Relaxed point defects in Dy2O3 (Ia-3)

Each is one defect in a periodic cell, named by the atoms that it adds and removes. Nearby atoms may have rearranged, and its site needn't be the most stable one. Unless it was free, the lattice is the bulk crystal's, which may come from another functional.

W in place of one Dy atom (Dy31O48W, atomic moments summing to 2.9 μB), relaxed in HSE06:
80
Lattice="0 0 -10.5978 0 10.5978 0 10.5978 0 0" pbc="T T T"
Dy 7.972 2.266 -10.595
Dy 2.632 2.98 -10.584
O 3.822 1.38 -9.555
O 6.801 3.917 -9.557
O 1.487 6.692 -9.559
O 9.165 9.266 -9.617
O 9.612 1.432 -9.27
O 1.044 3.823 -9.22
O 6.351 6.802 -9.231
O 4.228 9.113 -9.225
O 1.329 9.614 -9.169
O 6.692 1.04 -9.111
O 3.918 4.248 -9.107
O 9.221 6.37 -9.114
Dy 5.308 2.651 -8.302
Dy 0.006 7.974 -8.334
Dy 2.979 0.015 -7.968
Dy 7.602 5.305 -7.956
Dy 8.331 10.59 -7.976
Dy 2.299 5.309 -7.949
Dy 0.015 2.632 -7.621
Dy 5.29 7.952 -7.606
O 1.379 1.045 -6.777
O 9.228 4.246 -6.805
O 3.92 6.349 -6.789
O 6.679 9.553 -6.804
O 4.247 1.493 -6.681
O 6.347 3.81 -6.68
O 1.043 6.801 -6.683
O 9.555 9.107 -6.694
O 9.112 1.375 -6.372
O 1.492 3.919 -6.352
O 6.786 6.676 -6.352
O 3.794 9.229 -6.354
Dy 5.298 0 -5.302
Dy 2.651 2.299 -5.291
Dy 7.951 2.994 -5.309
Dy -0.001 5.298 -5.301
Dy 5.298 5.299 -5.301
Dy 2.643 7.603 -5.294
Dy 7.944 8.298 -5.31
Dy -0.001 10.597 -5.302
O 3.81 3.921 -4.252
O 9.104 6.677 -4.252
O 6.801 1.369 -4.248
O 1.484 9.222 -4.229
O 1.039 1.488 -3.909
O 9.552 3.796 -3.92
O 4.247 6.787 -3.923
O 6.347 9.105 -3.922
O 3.917 1.043 -3.799
O 6.676 4.248 -3.813
O 1.368 6.352 -3.797
O 9.217 9.552 -3.825
Dy 5.304 2.645 -2.996
Dy 10.58 7.965 -2.982
Dy 8.296 5.289 -2.654
Dy 2.265 0.009 -2.626
Dy 2.994 5.291 -2.647
Dy 7.616 10.581 -2.635
Dy 10.591 2.624 -2.269
Dy 5.289 7.945 -2.301
O 1.374 4.229 -1.487
O 6.677 6.348 -1.494
O 3.903 9.556 -1.492
O 9.266 0.984 -1.436
O 6.368 1.485 -1.378
O 4.245 3.795 -1.371
O 9.552 6.774 -1.382
O 0.984 9.165 -1.334
O 1.43 1.331 -0.986
O 9.108 3.905 -1.045
O 3.794 6.681 -1.047
O 6.774 9.218 -1.047
Dy 5.297 0 -0.004
W 10.596 0 -0.003
Dy 5.297 5.299 -0.002
Dy 10.596 5.298 -0.002
Dy 7.964 7.617 -0.019
Dy 2.623 8.331 -0.007

W in place of one Dy atom (Dy31O48W, charge -1, atomic moments summing to 2.2 μB), relaxed in HSE06:
80
Lattice="0 0 -10.5978 0 10.5978 0 10.5978 0 0" pbc="T T T"
W 0.11 0.111 -10.489
Dy 2.546 2.913 -10.513
O 3.901 1.389 -9.604
O 6.794 3.926 -9.554
O 1.486 6.69 -9.566
O 9.193 9.291 -9.6
O 9.515 1.461 -9.255
O 0.996 3.901 -9.211
O 6.339 6.814 -9.232
O 4.219 9.124 -9.238
O 6.689 1.034 -9.113
O 3.903 4.245 -9.093
O 9.208 6.38 -9.124
O 1.343 9.515 -9.139
Dy 5.305 2.649 -8.313
Dy 10.596 7.966 -8.32
Dy 2.912 0.087 -8.054
Dy 2.286 5.306 -7.951
Dy 7.606 5.309 -7.955
Dy 8.319 10.584 -7.981
Dy 0.086 2.547 -7.687
Dy 5.27 7.976 -7.611
O 9.23 4.253 -6.815
O 3.917 6.356 -6.789
O 6.67 9.552 -6.802
O 1.388 0.997 -6.699
O 4.244 1.507 -6.696
O 6.355 3.811 -6.682
O 1.045 6.795 -6.674
O 9.545 9.099 -6.678
O 9.123 1.362 -6.379
O 1.506 3.904 -6.355
O 6.779 6.678 -6.347
O 3.783 9.231 -6.348
Dy 5.28 0 -5.32
Dy 2.647 2.286 -5.294
Dy 7.974 2.99 -5.329
Dy -0.001 5.28 -5.318
Dy 5.292 5.293 -5.307
Dy 2.644 7.607 -5.292
Dy 7.942 8.292 -5.308
Dy 10.593 10.594 -5.289
O 6.813 1.368 -4.26
O 9.107 6.675 -4.253
O 3.81 3.917 -4.244
O 1.476 9.209 -4.219
O 1.033 1.487 -3.91
O 9.551 3.798 -3.928
O 4.251 6.78 -3.922
O 6.347 9.108 -3.926
O 3.925 1.045 -3.805
O 6.676 4.252 -3.82
O 1.367 6.34 -3.786
O 9.219 9.538 -3.807
Dy 5.307 2.644 -2.993
Dy 10.588 7.965 -2.964
Dy 8.291 5.293 -2.658
Dy 2.279 0 -2.633
Dy 2.988 5.27 -2.626
Dy 7.635 10.589 -2.635
Dy 10.584 2.62 -2.279
Dy 5.293 7.943 -2.308
O 1.362 4.221 -1.476
O 6.674 6.347 -1.492
O 3.921 9.545 -1.501
O 9.29 1 -1.406
O 6.38 1.477 -1.391
O 4.252 3.785 -1.369
O 9.537 6.793 -1.381
O 0.999 9.194 -1.309
O 1.459 1.344 -1.084
O 9.098 3.922 -1.055
O 6.793 9.219 -1.062
O 3.797 6.671 -1.048
Dy 7.966 2.28 -0.003
Dy 5.28 5.282 -0.002
Dy 10.593 5.31 -0.006
Dy 7.964 7.636 -0.01
Dy 2.618 8.321 -0.016
Dy 5.31 10.594 -0.007
